Relaxed surfaces of PdSe (P42/m)

Miller indices refer to the conventional cell with roughly a = 6.8 Å, c = 7.0 Å. A slab's termination, or an adsorbate's site, needn't be the most stable one. Unless it was free, the lattice is the bulk crystal's, which may come from another functional.

A (110) slab (24 Pd and 24 Se atoms), relaxed in r2SCAN:
48
Lattice="6.9598 0 0 0 9.6017 0 0 0 28.6826" pbc="T T F"
Se 1.709 2.441 7.543
Se 5.251 2.441 7.543
Pd 0 0.851 8.215
Pd 0 3.989 8.327
Pd 3.48 6.957 8.99
Pd 3.48 2.377 9.307
Se 1.692 5.371 9.519
Se 5.267 5.371 9.518
Pd 0 7.122 9.491
Se 1.66 8.957 9.488
Se 5.298 8.957 9.488
Pd 0 0.777 10.883
Pd 3.48 8.453 11.188
Se 1.91 2.362 11.27
Se 5.05 2.362 11.27
Pd 1.745 4.782 11.916
Pd 5.214 4.782 11.916
Se 1.85 7.194 12.543
Se 5.11 7.195 12.543
Pd 3.48 1.33 12.872
Pd 0 8.63 13.291
Pd 0 2.4 14.341
Se 1.618 4.215 14.33
Se 5.342 4.215 14.33
Pd 3.48 7.201 14.341
Se 1.618 0.586 14.353
Se 5.341 0.586 14.353
Pd 0 5.772 15.391
Pd 3.48 3.471 15.811
Se 1.85 7.208 16.139
Se 5.11 7.208 16.139
Pd 1.746 0.019 16.766
Pd 5.214 0.019 16.766
Se 1.91 2.439 17.412
Se 5.05 2.439 17.413
Pd 3.48 5.95 17.494
Pd 0 4.024 17.8
Se 1.661 5.445 19.195
Se 5.299 5.445 19.194
Pd 0 7.281 19.191
Se 1.692 9.032 19.164
Se 5.268 9.031 19.164
Pd 3.48 2.424 19.375
Pd 3.48 7.446 19.693
Pd 0 0.812 20.355
Pd 0 3.95 20.467
Se 1.709 2.359 21.139
Se 5.251 2.36 21.139
